Relaxed surfaces of ZnMo2O4 (C2/c)

Miller indices refer to the conventional cell with roughly a = 23.3 Å, b = 5.4 Å, c = 5.6 Å, beta = 106.6°. A slab's termination, or an adsorbate's site, needn't be the most stable one. Unless it was free, the lattice is the bulk crystal's, which may come from another functional.

A (10-1) slab (32 Mo, 64 O and 16 Zn atoms), relaxed in r2SCAN+U:
112
Lattice="5.4263 0 0 0 22.3291 0 0 0 26.1306" pbc="T T F"
O 2.108 7.55 7.601
O 0.605 18.715 7.601
O 3.179 4.864 8.307
O 4.697 8.861 8.347
O 4.961 16.029 8.307
O 3.442 20.025 8.347
Mo 3.853 6.853 8.42
Mo 4.287 18.018 8.42
O 1.729 10.3 8.752
O 0.984 21.465 8.752
Mo 4.139 3.083 8.861
Mo 1.09 8.406 8.881
Mo 4 14.247 8.861
Mo 1.623 19.571 8.881
Zn 1.179 0.909 9.15
Zn 1.534 12.074 9.15
Mo 1.367 4.493 9.225
Zn 3.666 10.239 9.165
Mo 1.346 15.657 9.225
Zn 4.474 21.404 9.165
O 0.366 6.334 9.296
O 2.348 17.498 9.296
O 4.632 1.083 9.456
O 2.129 2.459 9.541
O 3.507 12.247 9.456
O 0.584 13.624 9.541
O 2.951 7.554 10.092
O 5.189 18.718 10.092
O 5.235 3.642 10.475
O 2.905 14.806 10.475
O 0.648 8.686 10.977
O 2.065 19.851 10.977
O 2.205 4.734 11.135
O 0.509 15.899 11.135
Mo 1.343 6.672 11.187
O 3.578 10.079 11.248
Mo 1.37 17.837 11.187
O 4.562 21.244 11.248
Zn 4.374 0.859 11.441
Zn 3.765 12.023 11.441
Mo 1.449 2.775 11.595
Mo 1.264 13.939 11.595
Mo 4.148 8.164 11.74
Mo 3.991 19.328 11.74
Zn 1.691 10.042 11.945
Zn 1.022 21.207 11.945
Mo 4.077 4.248 12.096
O 4.936 6.162 12.134
Mo 4.062 15.413 12.096
O 3.203 17.326 12.134
O 0.863 0.86 12.156
O 1.85 12.025 12.156
O 3.338 2.214 12.37
O 4.802 13.379 12.37
O 2.434 7.338 12.863
O 0.279 18.502 12.863
O 0.279 3.439 13.269
O 2.434 14.603 13.269
O 4.802 8.562 13.761
O 3.338 19.727 13.761
O 3.203 4.615 13.997
Mo 4.062 6.529 14.036
O 1.85 9.916 13.975
O 4.936 15.78 13.997
Mo 4.077 17.693 14.036
O 0.863 21.081 13.975
Zn 1.022 0.734 14.187
Zn 1.691 11.899 14.187
Mo 3.991 2.613 14.391
Mo 4.148 13.778 14.391
Mo 1.264 8.002 14.537
Mo 1.449 19.166 14.537
Zn 3.765 9.918 14.69
Zn 4.374 21.082 14.69
O 4.561 0.698 14.883
Mo 1.37 4.104 14.945
O 3.578 11.862 14.883
Mo 1.343 15.269 14.945
O 0.509 6.042 14.997
O 2.205 17.207 14.997
O 2.065 2.09 15.154
O 0.648 13.255 15.154
O 2.905 7.135 15.657
O 5.235 18.299 15.657
O 5.189 3.223 16.04
O 2.951 14.387 16.04
O 0.584 8.317 16.591
O 2.129 19.482 16.591
O 3.507 9.694 16.675
O 4.632 20.858 16.675
O 2.348 4.443 16.836
O 0.365 15.607 16.836
Mo 1.346 6.284 16.907
Mo 1.367 17.448 16.907
Zn 4.474 0.538 16.966
Zn 1.534 9.867 16.982
Zn 3.666 11.702 16.966
Zn 1.179 21.032 16.982
Mo 1.623 2.371 17.251
Mo 4 7.694 17.271
Mo 1.09 13.535 17.251
Mo 4.139 18.858 17.271
O 0.984 0.477 17.38
O 1.729 11.641 17.38
Mo 4.287 3.924 17.712
Mo 3.853 15.088 17.712
O 3.442 1.916 17.784
O 4.961 5.913 17.825
O 4.697 13.081 17.784
O 3.179 17.077 17.825
O 0.605 3.226 18.531
O 2.108 14.391 18.531

A (221) slab (40 Mo, 80 O and 20 Zn atoms), relaxed in r2SCAN+U:
140
Lattice="11.9496 0 0 -1.8961 12.3417 0 0 0 25.9299" pbc="T T F"
O 11.314 2.337 7.176
Zn 10.733 4.151 7.35
O 2.071 3.889 7.645
O 5.699 7.891 7.673
Mo 1.195 2.093 7.829
O 5.382 3.811 7.826
O -0.401 5.733 7.895
Mo 5.315 5.915 7.904
Mo 7.033 2.614 8.013
O 8.926 3.763 7.954
O 1.613 0.173 8.077
O 5.71 0.975 8.103
Zn 10.743 7.55 8.135
O 0.036 8.921 8.051
Mo 3.796 0.411 8.2
O 8.972 7.137 8.372
O 8.469 0.827 8.679
Zn 10.012 1.949 8.668
Mo 1.428 5.604 8.734
Mo 5.021 9.565 8.74
O 2.948 9.054 8.751
O 3.585 6.058 8.95
O 7.056 9.964 8.888
Mo 3.64 3.917 9.102
Zn 8.791 5.349 9.07
O 3.078 1.945 9.25
Mo 7.21 7.915 9.208
O 6.747 5.815 9.281
Mo 1.125 9.37 9.477
Zn -1.112 11.779 9.643
O 1.709 11.479 9.753
Mo 6.784 0.934 9.963
O 7.249 2.997 9.983
O 1.126 7.279 10.1
O 4.78 11.194 10.096
Zn 0.533 2.692 10.221
Mo 6.961 11.497 10.212
O 1.854 4.318 10.31
Mo 3.292 7.698 10.318
O 5.326 8.359 10.363
O 9.054 11.434 10.422
O 10.553 2.298 10.57
O -0.43 10.054 10.584
O 4.657 4.092 10.965
O 8.353 8.145 11.009
O 0.994 0.902 11.094
Mo 3.042 0.871 11.131
Mo 6.649 4.73 11.074
O 8.796 5.035 11.067
Zn 9.612 9.619 11.1
O 5.183 1.114 11.308
Mo 3.155 11.323 11.439
O 8.252 0.871 11.521
Mo 8.784 2.928 11.525
O 2.595 9.336 11.474
Zn 11.107 0.652 11.708
Zn 0.448 6.833 11.89
Mo 2.89 4.576 12.118
O 3.357 6.639 12.139
Mo 6.515 8.478 12.141
O 6.995 10.513 12.12
O 6.394 6.365 12.385
O 2.842 2.417 12.535
Mo 8.569 6.588 12.514
Zn 0.176 10.167 12.499
Mo 4.981 2.766 12.629
O 6.995 3.421 12.701
O 10.624 6.569 12.718
O 1.355 11.717 12.654
O 1.062 5.177 12.903
O 10.242 9.78 13.027
O 0.671 8.36 13.193
O 4.271 11.521 13.214
O 9.944 3.216 13.283
Mo 6.304 12.179 13.313
O 10.346 0.179 13.443
Zn 11.132 4.755 13.415
Mo 2.727 8.348 13.383
O 4.903 8.576 13.514
O 4.301 4.429 13.822
Mo 4.789 6.458 13.766
O 7.945 8.306 13.759
Mo 8.403 10.367 13.804
Zn -1.101 8.085 14.026
Zn 2.074 1.983 14.263
O 4.918 1.709 14.406
O 8.658 5.624 14.41
Mo 2.504 11.995 14.417
Mo 8.142 3.63 14.476
O 8.026 1.49 14.629
Zn 1.691 5.334 14.821
O 2.504 9.888 14.846
Mo 4.65 10.202 14.841
Mo 10.142 1.76 14.867
O 2.955 6.805 14.891
O 0.269 1.634 14.95
O 6.641 10.85 14.96
O -0.2 4.878 15.335
Zn -1.189 12.103 15.346
O 2.585 0.229 15.387
O 2.237 3.516 15.526
O 5.964 6.572 15.555
Mo 8 7.246 15.587
O 9.521 10.65 15.611
Mo 4.338 3.429 15.719
O 6.507 3.735 15.823
O 10.165 7.651 15.807
O 4.046 11.921 15.945
Mo 6.417 1.652 15.969
O 9.559 3.514 16.091
Zn 0.449 3.222 16.328
Mo 10.145 5.504 16.435
O 4.56 9.107 16.623
O 10.165 0.669 16.715
Mo 4.091 7.006 16.703
Zn 2.525 9.551 16.841
Mo 7.685 11.043 16.812
O 4.233 4.962 17.037
O 7.719 8.899 16.954
O 4.727 1.758 17.242
Mo 6.276 5.354 17.177
O 8.331 5.906 17.155
Mo 9.875 9.301 17.185
Zn 3.266 0.563 17.259
O 2.312 7.765 17.531
O 7.471 1.586 17.799
Zn 0.547 7.314 17.758
O -0.279 2.445 17.915
O -0.715 5.963 17.862
Mo 4.33 12.308 17.916
Mo 9.457 2.125 17.983
Mo 5.99 8.985 18.009
O -0.269 9.124 18.049
O 2.39 11.121 17.978
Mo 0.014 0.527 18.06
O 5.969 11.097 18.063
O 5.586 7.026 18.254
O 9.256 11.022 18.255
O 1.861 0.125 18.58
Zn 0.615 10.667 18.58

A (11-2) slab (40 Mo, 80 O and 20 Zn atoms), relaxed in r2SCAN+U:
140
Lattice="11.9496 0 0 -4.0282 11.54 0 0 0 28.2508" pbc="T T F"
O 2.364 2.523 7.29
O 4.187 0.454 8.089
Mo 2.248 0.985 8.26
Mo 5.847 1.844 8.294
O 4.91 3.725 8.307
O 7.352 0.332 8.39
O 0.338 0.675 8.481
O 7.547 3.013 8.615
Mo 2.912 3.789 8.872
Mo 6.602 4.778 8.979
Zn 6.699 11.329 8.974
O -2.21 8.007 9.185
O 5.567 9.891 9.164
O 0.82 3.893 9.354
Zn -1.518 6.234 9.368
Mo 3.447 10.148 9.411
O 8.53 5.56 9.575
O 0.728 7.239 9.687
Mo -0.514 9.009 9.719
Zn -0.053 2.277 9.803
Zn 8.064 7.459 9.879
O -1.564 10.807 9.88
Mo 8.083 1.51 9.994
O 2.905 2.027 9.961
O 1.378 10.097 10.003
O 10.176 1.359 10.117
Mo 4.293 0.343 10.173
O 5.929 1.688 10.338
O 3.218 5.263 10.416
Mo 4.828 6.585 10.602
O 3.676 8.346 10.621
Mo 1.064 5.388 10.741
O 6.162 4.944 10.953
O -0.986 5.375 11
O 6.662 7.706 11.111
O 4.092 11.142 11.111
Zn 9.157 4.596 11.214
Mo 5.479 9.466 11.233
Mo 1.659 8.407 11.297
Zn -2.837 10.908 11.34
O 0.577 1.269 11.536
O 8.327 2.925 11.611
O -0.477 8.536 11.749
O 7.258 10.361 11.83
Mo 6.179 3.085 11.931
Zn 10.674 0.768 11.998
Mo 2.388 2.077 12.071
O 3.826 0.401 12.227
O 1.323 3.881 12.307
Zn -1.219 6.822 12.397
O 4.177 3.23 12.548
O 1.686 6.686 12.453
Mo 3.102 5.069 12.593
Mo 6.876 6.168 12.617
O 8.938 5.997 12.676
O 4.73 6.42 12.712
O 1.962 9.8 12.956
Mo 3.562 11.169 13.146
O 6.479 1.438 13.243
Mo -0.188 10.06 13.227
O -2.258 10.238 13.178
O 4.997 9.575 13.342
O 9.413 0.802 13.493
Zn 7.925 9.394 13.498
O 6.852 4.268 13.616
Mo 8.269 2.572 13.723
Zn -0.002 3.985 13.724
Mo 4.483 1.577 13.893
O -0.597 5.89 14.046
O 7.166 7.676 14.066
O 2.321 1.67 14.184
O 10.084 3.456 14.204
Mo 5.004 7.769 14.358
Zn 9.488 5.361 14.527
Mo 1.217 6.774 14.527
O 2.635 5.078 14.635
O 0.074 8.545 14.757
Zn -2.466 11.492 14.752
O 0.462 11.311 14.908
O 3.008 7.908 15.008
Mo 5.646 10.826 15.024
Mo 1.897 9.717 15.104
O 7.717 10.648 15.072
O 3.497 11.086 15.294
O 4.756 2.926 15.538
Mo 2.611 3.179 15.634
O 0.548 3.349 15.575
Mo 6.385 4.277 15.658
O 5.31 6.116 15.702
O 7.8 2.66 15.797
Zn 10.705 2.524 15.854
O 8.164 5.465 15.944
O 5.66 8.945 16.023
Mo 7.098 7.27 16.179
Mo 3.307 6.261 16.32
Zn -1.187 8.579 16.252
O -1.8 10.525 16.42
O 9.963 0.811 16.501
O 1.16 6.421 16.639
O 8.91 8.077 16.715
Zn 8.295 9.978 16.91
Mo 7.827 0.939 16.953
Zn 0.33 4.75 17.036
Mo -0.021 11.42 17.017
O 2.824 1.64 17.14
O 1.367 9.744 17.139
O 10.473 3.971 17.25
O 3.324 4.402 17.297
Mo 8.423 3.958 17.509
O 5.811 1 17.629
Mo 4.658 2.761 17.648
O 6.268 4.083 17.834
O 3.558 7.658 17.912
O -0.69 7.987 18.133
Mo 5.194 9.004 18.077
O 4.081 10.789 18.247
O 6.582 7.319 18.289
Mo 1.404 7.836 18.256
Zn 1.423 1.887 18.371
Zn -2.41 7.07 18.447
O 7.022 10.079 18.37
Mo 10 0.338 18.531
O 8.757 2.107 18.563
O 0.956 3.787 18.675
Mo 2.012 10.738 18.839
Zn -0.945 3.113 18.883
O 8.667 5.453 18.896
O -0.253 1.34 19.066
O -0.108 10.995 19.086
Mo 2.884 4.568 19.271
Zn -1.241 9.557 19.276
Mo 6.575 5.557 19.378
O 1.94 6.333 19.635
O -2.801 8.672 19.77
O 4.576 5.621 19.943
O 2.134 9.015 19.86
Mo 3.64 7.503 19.956
Mo 7.239 8.362 19.99
O 5.299 8.892 20.161
O 7.122 6.824 20.96
